Relaxed structures: P63/mmc Ti3AlC2(0001) on P3221 SiO2(10-10)

10 cells of Ti3AlC2(0001) on 3 of SiO2(10-10), with [1-100] along [0001]; the film is strained by +1.3% and −4.7% in the plane and +1.1% along its normal. The learned potential PET-MAD placed the film on the substrate, for up to three pairs of terminations. DFT then relaxed up to 6 Å on each side of the interface, with the rest of the substrate held and the rest of the film rigid, and the same atoms of each slab alone.

The strained slab of P63/mmc Ti3AlC2(0001) alone (20 Al, 40 C and 60 Ti atoms), relaxed in r2SCAN+rVV10:
120
Lattice="0 5.3827 0 -14.622 0 0 0 0 30.24" pbc="T T F"
Ti -12.911 0.848 6.934
Ti -9.987 0.848 6.934
Ti -7.063 0.848 6.934
Ti -4.138 0.848 6.935
Ti -1.214 0.848 6.934
Ti -14.374 3.54 6.934
Ti -11.449 3.54 6.934
Ti -8.525 3.54 6.934
Ti -5.6 3.54 6.934
Ti -2.676 3.54 6.934
C -14.373 1.763 7.986
C -11.449 1.763 7.986
C -8.525 1.763 7.986
C -5.6 1.763 7.986
C -2.676 1.763 7.986
C -12.911 4.454 7.986
C -9.987 4.454 7.986
C -7.063 4.454 7.986
C -4.138 4.454 7.986
C -1.214 4.454 7.986
Ti -12.911 2.658 9.315
Ti -9.987 2.658 9.315
Ti -7.063 2.658 9.315
Ti -4.138 2.658 9.315
Ti -1.214 2.658 9.315
Ti -14.374 5.35 9.315
Ti -11.449 5.35 9.315
Ti -8.525 5.35 9.315
Ti -5.6 5.35 9.315
Ti -2.676 5.35 9.315
C -12.911 0.865 10.605
C -9.987 0.865 10.605
C -7.063 0.865 10.605
C -4.138 0.865 10.605
C -1.214 0.865 10.605
C -14.374 3.556 10.605
C -11.449 3.556 10.605
C -8.525 3.556 10.605
C -5.6 3.556 10.605
C -2.676 3.556 10.605
Ti -14.374 1.778 11.695
Ti -11.449 1.778 11.695
Ti -8.525 1.778 11.695
Ti -5.6 1.778 11.695
Ti -2.676 1.778 11.695
Ti -12.911 4.47 11.695
Ti -9.987 4.47 11.695
Ti -7.063 4.47 11.695
Ti -4.138 4.47 11.695
Ti -1.214 4.47 11.695
Al -14.373 0 13.991
Al -11.449 0 13.991
Al -8.524 0 13.991
Al -5.6 0 13.991
Al -2.675 0 13.991
Al -12.911 2.691 13.991
Al -9.987 2.691 13.991
Al -7.062 2.691 13.991
Al -4.138 2.691 13.991
Al -1.213 2.691 13.991
Ti -14.373 1.779 16.287
Ti -11.448 1.779 16.287
Ti -8.524 1.779 16.287
Ti -5.6 1.779 16.287
Ti -2.675 1.779 16.287
Ti -12.911 4.47 16.287
Ti -9.986 4.47 16.287
Ti -7.062 4.47 16.287
Ti -4.138 4.47 16.287
Ti -1.213 4.47 16.287
C -12.911 0.869 17.388
C -9.987 0.869 17.388
C -7.062 0.869 17.388
C -4.138 0.869 17.388
C -1.213 0.869 17.388
C -14.373 3.56 17.388
C -11.449 3.56 17.388
C -8.524 3.56 17.388
C -5.6 3.56 17.388
C -2.676 3.56 17.388
Ti -12.912 2.66 18.687
Ti -9.988 2.66 18.687
Ti -7.063 2.66 18.687
Ti -4.139 2.66 18.687
Ti -1.214 2.66 18.687
Ti -14.374 5.351 18.687
Ti -11.45 5.351 18.687
Ti -8.525 5.351 18.687
Ti -5.601 5.351 18.687
Ti -2.676 5.351 18.687
C -14.374 1.762 19.98
C -11.45 1.762 19.98
C -8.525 1.762 19.98
C -5.601 1.762 19.98
C -2.676 1.762 19.98
C -12.912 4.453 19.98
C -9.987 4.453 19.98
C -7.063 4.453 19.98
C -4.139 4.453 19.98
C -1.214 4.453 19.98
Ti -12.912 0.853 21.085
Ti -9.988 0.853 21.085
Ti -7.063 0.853 21.085
Ti -4.139 0.853 21.085
Ti -1.214 0.853 21.085
Ti -14.374 3.544 21.085
Ti -11.45 3.544 21.085
Ti -8.525 3.544 21.085
Ti -5.601 3.544 21.085
Ti -2.676 3.544 21.085
Al -12.908 2.601 23.338
Al -9.984 2.601 23.338
Al -7.06 2.601 23.338
Al -4.135 2.601 23.338
Al -1.211 2.601 23.338
Al -14.371 5.292 23.338
Al -11.446 5.292 23.338
Al -8.522 5.292 23.338
Al -5.597 5.292 23.338
Al -2.673 5.292 23.338

The interface (20 Al, 40 C, 90 O, 45 Si and 60 Ti atoms), relaxed in r2SCAN+rVV10:
255
Lattice="0 5.3827 0 -14.622 0 0 0 0 51.84" pbc="T T F"
O -13.638 3.945 6.815
O -8.764 3.945 6.815
O -3.89 3.945 6.815
O -11.87 0.761 7.053
O -6.996 0.761 7.053
O -2.122 0.761 7.053
Si -13.154 5.165 7.604
Si -8.28 5.165 7.604
Si -3.406 5.165 7.604
Si -10.784 1.584 7.822
Si -5.91 1.584 7.822
Si -1.036 1.584 7.822
O -14.216 1.032 7.91
O -9.342 1.032 7.91
O -4.468 1.032 7.91
O -11.064 2.802 8.766
O -6.19 2.802 8.766
O -1.316 2.802 8.766
O -12.652 4.863 9.168
O -7.778 4.863 9.168
O -2.904 4.863 9.168
Si -11.986 3.586 9.864
Si -7.112 3.586 9.864
Si -2.238 3.586 9.864
O -12.996 2.469 10.439
O -8.122 2.469 10.439
O -3.248 2.469 10.439
O -11.05 4.16 11.05
O -6.176 4.16 11.05
O -1.302 4.16 11.05
O -10.09 1.18 11.573
O -5.216 1.18 11.573
O -0.342 1.18 11.573
Si -13.493 1.802 11.818
Si -8.619 1.802 11.818
Si -3.745 1.802 11.818
Si -11.053 0 12.119
Si -6.179 0 12.119
Si -1.305 0 12.119
O -12.53 0.604 12.345
O -7.656 0.604 12.345
O -2.782 0.604 12.345
O -13.515 2.984 12.913
O -8.641 2.984 12.913
O -3.767 2.984 12.913
O -10.51 4.779 13.511
O -5.636 4.779 13.511
O -0.762 4.779 13.511
Si -14.449 3.588 14.079
Si -9.575 3.588 14.079
Si -4.701 3.588 14.079
O -10.51 2.398 14.648
O -5.636 2.398 14.648
O -0.762 2.398 14.648
O -13.515 4.193 15.246
O -8.641 4.193 15.246
O -3.767 4.193 15.246
O -12.53 1.19 15.814
O -7.656 1.19 15.814
O -2.782 1.19 15.814
Si -11.053 1.794 16.04
Si -6.179 1.794 16.04
Si -1.305 1.794 16.04
Si -13.49 0 16.34
Si -8.616 0 16.34
Si -3.742 0 16.34
O -10.093 0.604 16.566
O -5.219 0.604 16.566
O -0.345 0.604 16.566
O -11.078 2.984 17.134
O -6.204 2.984 17.134
O -1.33 2.984 17.134
O -12.947 4.779 17.732
O -8.073 4.779 17.732
O -3.199 4.779 17.732
Si -12.012 3.588 18.3
Si -7.138 3.588 18.3
Si -2.264 3.588 18.3
O -12.947 2.398 18.869
O -8.073 2.398 18.869
O -3.199 2.398 18.869
O -11.078 4.193 19.467
O -6.204 4.193 19.467
O -1.33 4.193 19.467
O -10.093 1.19 20.035
O -5.219 1.19 20.035
O -0.345 1.19 20.035
Si -13.49 1.794 20.261
Si -8.616 1.794 20.261
Si -3.742 1.794 20.261
Si -11.053 0 20.561
Si -6.179 0 20.561
Si -1.305 0 20.561
O -12.53 0.604 20.787
O -7.656 0.604 20.787
O -2.782 0.604 20.787
O -13.515 2.984 21.355
O -8.641 2.984 21.355
O -3.767 2.984 21.355
O -10.515 4.771 21.951
O -5.654 4.758 21.954
O -0.775 4.776 21.952
Si -14.552 3.504 22.473
Si -4.763 3.524 22.498
Si -9.614 3.554 22.518
O -5.708 2.279 22.927
O -0.944 2.298 22.854
O -10.571 2.359 23.04
O -13.717 3.987 23.758
O -3.925 4.033 23.774
O -8.766 4.142 23.761
O -12.562 0.954 23.977
O -2.889 0.995 24.131
O -7.752 1.164 24.12
Si -6.267 1.749 24.343
Si -1.461 1.72 24.271
Si -11.209 1.732 24.384
Si -13.615 5.32 24.661
Si -8.696 0.023 24.768
Si -3.87 5.286 24.802
O -0.421 0.642 24.853
O -5.342 0.563 24.96
O -10.153 0.674 25.046
O -6.298 3.022 25.335
O -1.557 2.966 25.296
O -11.553 2.903 25.436
O -13.114 4.91 26.138
O -3.381 4.658 26.243
O -8.036 4.894 26.166
Si -2.479 3.268 26.605
Si -6.843 3.801 26.646
Si -12.185 3.66 26.743
O -3.552 2.037 26.829
O -13.534 2.778 27.423
O -7.927 2.741 27.466
Ti -3.579 2.004 28.721
Ti -0.571 2.049 28.696
Ti -13.788 4.63 28.732
Ti -5.111 4.633 28.735
Ti -12.348 2.003 28.843
Ti -9.404 2.013 28.758
Ti -6.559 2.005 28.803
Ti -7.986 4.629 28.802
Ti -2.089 4.674 28.803
Ti -10.905 4.651 28.85
C -5.038 1.029 29.774
C -13.813 1.062 29.825
C -7.976 1.07 29.847
C -2.091 1.103 29.785
C -3.583 3.781 29.801
C -0.636 3.765 29.836
C -10.868 1.05 29.856
C -9.43 3.738 29.872
C -12.359 3.765 29.921
C -6.518 3.757 29.894
Ti -3.576 0.181 31.128
Ti -0.655 0.183 31.141
Ti -5.035 2.856 31.144
Ti -2.111 2.855 31.132
Ti -12.353 0.176 31.169
Ti -9.425 0.172 31.172
Ti -6.498 0.169 31.16
Ti -10.883 2.845 31.178
Ti -13.819 2.861 31.174
Ti -7.965 2.853 31.184
C -6.495 1.958 32.449
C -3.576 1.964 32.431
C -0.658 1.962 32.444
C -13.819 4.657 32.444
C -5.035 4.655 32.437
C -2.116 4.658 32.437
C -12.355 1.962 32.461
C -9.428 1.959 32.459
C -10.889 4.654 32.457
C -7.961 4.655 32.452
Ti -13.813 1.049 33.54
Ti -10.889 1.049 33.54
Ti -7.964 1.049 33.54
Ti -5.04 1.049 33.54
Ti -2.115 1.049 33.54
Ti -12.351 3.741 33.54
Ti -9.427 3.741 33.54
Ti -6.502 3.741 33.54
Ti -3.578 3.741 33.54
Ti -0.653 3.741 33.54
Al -12.351 0.137 35.836
Al -9.426 0.137 35.836
Al -6.502 0.137 35.836
Al -3.577 0.137 35.836
Al -0.653 0.137 35.836
Al -13.813 2.828 35.836
Al -10.888 2.828 35.836
Al -7.964 2.828 35.836
Al -5.04 2.828 35.836
Al -2.115 2.828 35.836
Ti -13.813 1.049 38.132
Ti -10.888 1.049 38.132
Ti -7.964 1.049 38.132
Ti -5.039 1.049 38.132
Ti -2.115 1.049 38.132
Ti -12.35 3.74 38.132
Ti -9.426 3.74 38.132
Ti -6.502 3.74 38.132
Ti -3.577 3.74 38.132
Ti -0.653 3.74 38.132
C -12.351 1.959 39.233
C -9.426 1.959 39.233
C -6.502 1.959 39.233
C -3.577 1.959 39.233
C -0.653 1.959 39.233
C -13.813 4.65 39.233
C -10.888 4.65 39.233
C -7.964 4.65 39.233
C -5.04 4.65 39.233
C -2.115 4.65 39.233
Ti -12.352 0.167 40.532
Ti -9.427 0.167 40.532
Ti -6.503 0.167 40.532
Ti -3.578 0.167 40.532
Ti -0.654 0.167 40.532
Ti -13.814 2.859 40.532
Ti -10.889 2.859 40.532
Ti -7.965 2.859 40.532
Ti -5.04 2.859 40.532
Ti -2.116 2.859 40.532
C -13.814 1.066 41.826
C -10.889 1.066 41.826
C -7.965 1.066 41.826
C -5.04 1.066 41.826
C -2.116 1.066 41.826
C -12.352 3.757 41.826
C -9.427 3.757 41.826
C -6.503 3.757 41.826
C -3.578 3.757 41.826
C -0.654 3.757 41.826
Ti -12.352 1.975 42.93
Ti -9.427 1.975 42.93
Ti -6.503 1.975 42.93
Ti -3.578 1.975 42.93
Ti -0.654 1.975 42.93
Ti -13.814 4.666 42.93
Ti -10.889 4.666 42.93
Ti -7.965 4.666 42.93
Ti -5.041 4.666 42.93
Ti -2.116 4.666 42.93
Al -12.348 0.227 45.183
Al -9.424 0.227 45.183
Al -6.499 0.227 45.183
Al -3.575 0.227 45.183
Al -0.65 0.227 45.183
Al -13.81 2.918 45.183
Al -10.886 2.918 45.183
Al -7.961 2.918 45.183
Al -5.037 2.918 45.183
Al -2.112 2.918 45.183
